Relaxed surfaces of CoFeLa2Sr2O8 (Cmmm)

Miller indices refer to the conventional cell with roughly a = 12.5 Å, b = 5.4 Å, c = 5.4 Å. A slab's termination, or an adsorbate's site, needn't be the most stable one. Unless it was free, the lattice is the bulk crystal's, which may come from another functional.

A (101) slab (10 Co, 10 Fe, 20 La, 80 O and 20 Sr atoms, net moment 6 μB), relaxed in r2SCAN with the first 48 atoms held:
140
Lattice="10.8344 0 0 -5.4177 13.5788 0 0 0 28.0578" pbc="T T F"
O 0 6.191 11.974
O 5.417 6.191 11.974
O 0 12.992 11.969
O 5.417 12.992 11.969
La 2.709 5.927 12.089
La 8.126 5.927 12.089
Sr -2.709 12.702 12.095
Sr 2.708 12.702 12.095
Co 0 4.322 12.787
Co 5.417 4.322 12.787
Fe 0 11.111 12.787
Fe 5.417 11.111 12.787
La 2.709 2.716 13.486
La 8.126 2.716 13.486
Sr -2.709 9.52 13.479
Sr 2.708 9.52 13.479
O 0 2.452 13.6
O 5.417 2.452 13.6
O 0 9.231 13.605
O 5.417 9.231 13.605
O -1.371 4.836 13.969
O 1.371 4.836 13.969
O 4.046 4.836 13.969
O 6.788 4.836 13.969
O -4.08 11.677 14.088
O -1.338 11.677 14.088
O 1.337 11.677 14.088
O 4.08 11.677 14.088
O 2.709 0.482 14.458
O 8.126 0.482 14.458
O -2.708 7.283 14.453
O 2.709 7.283 14.453
La 0 0.218 14.572
La 5.417 0.218 14.572
Sr 0 6.993 14.579
Sr 5.417 6.993 14.579
Fe 2.709 5.402 15.271
Fe 8.126 5.402 15.271
Co -2.709 12.191 15.271
Co 2.708 12.191 15.271
Sr 0 3.811 15.963
Sr 5.417 3.811 15.963
La 0 10.586 15.969
La 5.417 10.586 15.969
O 2.708 3.521 16.089
O 8.126 3.521 16.089
O -2.709 10.322 16.084
O 2.708 10.322 16.084
O 0.434 6.871 8.016
O -4.86 13.563 8.196
Co -0.085 1.632 8.276
Fe -0.062 8.514 8.269
Sr 2.956 7.449 8.574
Sr 7.65 7.503 8.571
La 2.909 0.619 8.794
La 7.668 0.737 8.787
O 9.409 2.679 8.761
O 5.325 0.121 8.851
O -1.451 9.449 8.882
O 1.314 2.661 9.014
O 5.349 7.044 9.006
O 1.244 9.46 9.004
O 3.888 2.815 9.119
O 6.709 2.751 9.076
O 3.974 9.684 9.085
O 6.693 9.636 9.151
Sr 0.015 4.883 9.429
La 5.484 11.556 9.536
Sr 5.362 4.788 9.647
O -2.609 11.977 9.625
O 2.529 12.058 9.568
O 2.644 5.272 9.743
O 8.22 5.345 9.686
La -0.057 11.593 9.651
Fe 8.121 3.447 10.106
Fe 2.641 3.379 10.188
Co 2.679 10.121 10.215
Co -2.71 10.055 10.256
La 5.369 8.422 10.912
O 8.13 1.311 11.021
Sr 5.378 1.723 11.034
O 2.69 1.296 11.061
Sr -0.026 1.68 11.146
O 2.654 8.138 11.07
O -2.706 8.172 11.064
La 0.012 8.426 11.217
O -1.305 10.469 11.489
O 1.344 10.509 11.485
O -4.032 10.579 11.498
O 4.065 10.594 11.488
O -1.353 3.769 11.574
O 1.38 3.751 11.572
O 3.992 3.765 11.628
O 6.82 3.798 11.628
O -4.095 12.734 16.442
O -1.33 12.735 16.434
O 1.321 5.988 16.541
O 1.344 12.777 16.472
O 4.078 12.758 16.469
O -1.404 5.97 16.591
O 4.106 5.961 16.564
O 6.834 5.972 16.598
Sr 8.137 1.247 16.91
La -2.715 8.088 16.893
Sr 2.68 1.221 17.038
O -0.057 1.646 17.05
O -0.118 8.35 17.005
O 5.53 8.335 17.029
O 5.455 1.616 17.079
La 2.724 8.092 17.175
Co -0.012 6.415 17.814
Co 5.45 6.39 17.839
Fe -0.063 13.112 17.878
Fe 5.443 13.077 17.928
O 0.031 11.219 18.334
O 5.426 11.187 18.346
O 0.006 4.518 18.432
La 8.157 4.802 18.37
Sr 2.683 11.663 18.38
O 5.489 4.468 18.471
La 2.7 5.053 18.457
Sr -2.721 11.718 18.588
O 1.352 6.947 18.926
O 1.32 0.22 19.022
O 4.045 0.206 19.019
O 4.081 6.916 18.951
O -1.346 6.862 19.138
O 2.715 9.479 19.074
O 9.501 0.141 19.236
O 6.783 6.865 19.154
La 0.334 2.297 19.265
La 4.974 2.251 19.304
O 2.696 2.874 19.288
O 6.7 0.298 19.39
Sr 0.316 9.036 19.435
Sr 5.093 9.021 19.452
O -2.666 9.438 19.621
O 8.516 2.819 19.682
Co 8.169 1.094 19.869
Fe -2.695 7.711 19.988

A (132) slab (8 Co, 8 Fe, 16 La, 64 O and 16 Sr atoms, net moment 4 μB), relaxed in r2SCAN with the first 42 atoms held:
112
Lattice="8.6856 0 0 -3.8578 14.1011 0 0 0 27.3631" pbc="T T F"
Co -0.239 10.634 11.549
Sr 2.933 2.392 11.757
O 1.222 9.234 11.793
O 3.003 5.015 11.9
O 4.683 0.716 12.049
O 0.993 11.993 11.972
La 2.968 7.561 12.085
Fe 2.295 13.408 12.295
La 5.479 5.155 12.505
O 3.765 12 12.54
O 7.455 0.722 12.618
O 5.445 7.701 12.689
O 7.225 3.481 12.797
Sr 5.514 10.324 12.833
Co 0.001 2.081 13.041
Sr -0.684 7.94 13.248
O 1.462 0.681 13.285
O -0.615 10.563 13.392
O 1.233 3.44 13.463
O 1.065 6.264 13.541
La -0.649 13.109 13.577
Fe 2.535 4.855 13.786
O 4.005 3.447 14.032
La 1.861 10.703 13.996
O 3.837 6.27 14.11
O 1.827 13.249 14.181
Sr 5.754 1.77 14.324
O 3.607 9.03 14.288
Co 5.069 7.629 14.532
Sr 4.383 13.488 14.74
O 6.53 6.229 14.776
O -0.376 2.01 14.883
O -2.385 8.988 14.955
O -2.553 11.812 15.033
La -0.41 4.556 15.068
Fe -1.083 10.403 15.278
La 2.101 2.15 15.488
O 0.387 8.995 15.523
O 0.219 11.818 15.601
O 2.067 4.696 15.673
O 3.847 0.477 15.78
Sr 2.136 7.319 15.816
O 1.769 9.066 8.042
Fe 1.262 10.825 7.977
O 1.801 12.574 7.984
O 4.016 5.126 8.14
La 3.743 2.739 8.282
Sr 3.691 7.591 8.417
Co 2.917 13.93 8.536
O 5.445 1.192 8.574
O -2.18 8.005 8.765
O 8.218 0.866 8.857
Sr 6.37 5.377 8.884
O 2.35 1.126 9.349
Fe 0.689 2.374 9.346
O -0.768 3.625 9.341
La -2.41 10.496 9.252
O 4.779 12.031 9.274
O 0.088 10.766 9.519
O 2.085 3.746 9.586
La 0.231 8.159 9.636
Sr 0.19 13.43 9.849
Co 3.372 5.102 10.011
O 2.007 6.629 9.961
O 4.784 3.672 10.307
O 4.46 9.198 10.449
Sr 2.809 11.014 10.387
O 2.722 13.557 10.417
O 4.678 6.396 10.451
La 6.573 2.05 10.654
Fe 5.943 7.82 10.759
La -3.468 13.662 10.932
O -1.267 6.457 10.992
O -1.478 9.268 11.146
O 0.443 2.072 11.196
Sr 0.488 4.779 11.328
O -1.664 12.02 11.294
Co 1.485 13.135 16.044
O 2.94 11.762 16.192
Sr 4.586 4.902 16.286
O 4.624 7.647 16.347
O 6.548 0.441 16.383
O 6.427 3.317 16.504
La 4.656 10.125 16.52
Fe 7.774 1.874 16.822
La -1.458 7.682 17.048
O 0.538 0.395 17.085
O 0.418 3.259 17.1
O -1.559 10.255 17.144
O 0.25 5.965 17.215
Co 1.681 4.598 17.536
O 3.057 3.153 17.576
Sr -1.372 12.918 17.573
O 2.959 5.983 17.928
Sr 0.934 10.364 17.861
O 1.282 12.992 17.941
La 4.717 1.445 18.031
Fe 4.321 7.356 18.19
O 2.786 8.627 18.169
O 5.784 6.11 18.269
La 3.621 13.306 18.268
O 5.165 11.566 18.521
Sr 7.373 4.335 18.648
O 5.526 8.825 18.719
O 7.272 1.638 18.79
O -0.167 8.37 18.854
Co -2.228 10.286 18.982
O 3.075 0.647 19.114
Sr 1.314 2.119 19.144
La 1.367 6.935 19.344
O 1.024 4.582 19.407
O -1.005 11.237 19.556

A (201) slab (6 Co, 6 Fe, 12 La, 48 O and 12 Sr atoms), relaxed in r2SCAN:
84
Lattice="8.6856 0 0 3.379 10.294 0 0 0 27.8996" pbc="T T F"
Co 3.408 10.254 8.221
O 10.676 9.289 8.413
O 8.31 1.602 8.478
Sr 5.641 1.018 8.741
O 6.079 3.612 8.684
O 8.989 4.168 8.736
Sr 7.487 6.082 8.685
O 7.742 8.953 8.683
O 9.839 6.788 8.772
La 1.949 2.697 9.105
La 3.385 7.112 9.181
O 4.587 9.493 9.247
O 3.08 4.711 9.543
Fe 7.663 3.193 9.614
Fe 9.288 8.356 9.581
O 3.844 1.616 10.42
O 5.511 6.693 10.475
La 4.926 4.1 10.743
La 6.519 9.228 10.663
O 6.634 2.077 10.888
O 7.406 4.677 10.934
O 8.192 7.328 10.904
O 9.135 9.846 10.863
O 9.475 2.578 11.029
Sr 8.206 0.141 11.14
Sr 9.826 5.357 11.057
O 11.116 7.777 11.119
Co 5.295 1.11 11.827
Co 6.936 6.273 11.855
O 4.027 0.075 12.778
Sr 2.374 2.072 12.826
O 4.896 2.674 12.819
O 2.852 4.771 12.793
O 6.532 7.838 12.824
O 4.57 9.91 12.777
O 5.716 5.252 12.861
Sr 4.042 7.222 12.874
La 9.055 8.433 13.006
La 7.375 3.278 13.062
O 6.761 0.611 13.265
O 8.438 5.81 13.281
Fe 4.463 4.237 13.95
Fe 6.153 9.384 13.95
O 9.174 2.663 14.618
O 10.851 7.862 14.635
La 10.237 5.195 14.838
La 8.557 0.04 14.894
Sr 4.884 1.252 15.025
O 3.21 3.222 15.038
O 2.394 0.636 15.075
O 6.074 3.703 15.106
O 4.03 5.8 15.081
Sr 6.553 6.401 15.074
O 4.899 8.399 15.121
O 7.735 8.858 15.123
Co 1.99 2.2 16.045
Co 3.631 7.364 16.072
O 6.496 0.697 16.781
Sr 7.786 3.117 16.843
Sr 9.406 8.332 16.76
O 8.137 5.895 16.871
O 0.734 1.145 16.996
O 1.52 3.797 16.965
O 2.292 6.397 17.011
O 3.171 8.922 17.037
La 4 4.374 17.157
La 5.787 9.54 17.237
O 3.416 1.78 17.424
O 5.082 6.857 17.48
Fe 8.324 0.118 18.319
Fe 9.949 5.28 18.286
O 5.846 3.763 18.357
La 5.542 1.362 18.718
O 7.719 9.274 18.652
La 6.978 5.777 18.794
O 7.773 1.685 19.127
Sr 1.439 2.391 19.215
O 8.623 4.306 19.164
O 2.848 4.861 19.216
Sr 3.285 7.456 19.159
O 4.564 9.815 19.216
O 9.302 6.872 19.422
O 10.315 9.478 19.487
Co 8.897 8.513 19.678

A (310) slab (8 Co, 8 Fe, 16 La, 64 O and 16 Sr atoms), relaxed in r2SCAN:
112
Lattice="10.2364 0 0 0 10.8335 0 0 0 28.819" pbc="T T F"
O 6.466 2.778 7.99
O 6.466 8.056 7.99
La 6.781 0 8.176
O 8.921 1.369 8.172
La 6.825 5.417 8.233
O 8.921 9.465 8.172
Co 10.113 0 8.294
O 8.88 4.14 8.595
O 8.88 6.693 8.595
Fe 7.937 2.723 9.213
Sr 0.785 2.968 9.222
Sr 0.785 7.866 9.222
Fe 7.937 8.11 9.213
O 1.171 0 9.525
O 4.789 0 9.553
O 4.781 5.417 9.603
Sr 4.843 2.747 9.809
Sr 4.843 8.087 9.809
O 1.041 5.417 9.857
O 7.07 1.278 10.222
O 7.07 9.556 10.222
O 7.014 4.105 10.368
O 7.014 6.728 10.368
La 9.11 5.417 10.822
La 9.102 0 11.011
O 9.394 2.589 10.958
O 2.554 2.715 10.952
O 2.554 8.118 10.952
O 9.394 8.245 10.958
Co 5.967 0 11.108
La 2.8 0 11.232
Co 5.936 5.417 11.192
La 2.748 5.417 11.315
O 4.89 1.304 11.94
O 4.89 9.529 11.94
O 4.869 4.096 11.999
O 4.869 6.738 11.999
Sr 7.013 2.711 12.478
Sr 7.013 8.122 12.478
O 7.245 0 12.714
Fe 3.774 2.7 12.775
O 7.15 5.417 12.821
Fe 3.774 8.133 12.775
O 0.299 0 12.865
O 0.275 5.417 12.92
Sr 0.575 2.717 13.006
Sr 0.575 8.116 13.006
O 2.669 1.289 13.465
O 2.674 4.109 13.538
O 2.674 6.725 13.538
O 2.669 9.545 13.465
La 4.832 5.417 14.132
La 4.828 0 14.159
Co 1.645 0 14.387
O 4.979 2.675 14.423
O 8.53 2.742 14.394
Co 1.627 5.417 14.431
O 8.53 8.092 14.394
O 4.979 8.159 14.423
La 8.677 0 14.686
La 8.681 5.417 14.659
O 0.598 1.308 15.28
O 0.598 9.525 15.28
O 0.603 4.128 15.353
O 0.603 6.705 15.353
Sr 2.697 2.699 15.811
Sr 2.697 8.134 15.811
O 2.998 0 15.898
O 6.359 0 15.997
Fe 9.735 2.716 16.043
O 2.973 5.417 15.953
Fe 9.735 8.117 16.043
O 6.264 5.417 16.104
Sr 6.496 2.706 16.34
Sr 6.496 8.128 16.34
O 8.64 1.321 16.818
O 8.64 9.512 16.818
O 8.619 4.113 16.878
O 8.619 6.721 16.878
La 0.524 0 17.502
Co 7.572 0 17.626
La 0.472 5.417 17.586
Co 7.541 5.417 17.71
La 4.407 5.417 17.807
O 0.718 2.701 17.865
O 4.114 2.828 17.859
O 4.114 8.005 17.859
O 0.718 8.132 17.865
La 4.399 0 17.996
O 6.495 1.311 18.45
O 6.495 9.522 18.45
O 6.439 4.139 18.596
O 6.439 6.695 18.596
O 2.231 0 18.961
Sr 8.666 2.67 19.009
Sr 8.666 8.164 19.009
O 8.728 0 19.215
O 2.101 5.417 19.292
O 8.72 5.417 19.265
Sr 2.487 2.449 19.596
Fe 5.572 2.694 19.605
Fe 5.572 8.14 19.605
Sr 2.487 8.384 19.596
O 4.628 1.277 20.223
O 4.628 9.557 20.223
Co 3.395 5.417 20.523
La 6.683 0 20.585
O 4.588 4.048 20.646
La 6.728 5.417 20.642
O 4.588 6.786 20.646
O 7.043 2.639 20.828
O 7.043 8.195 20.828
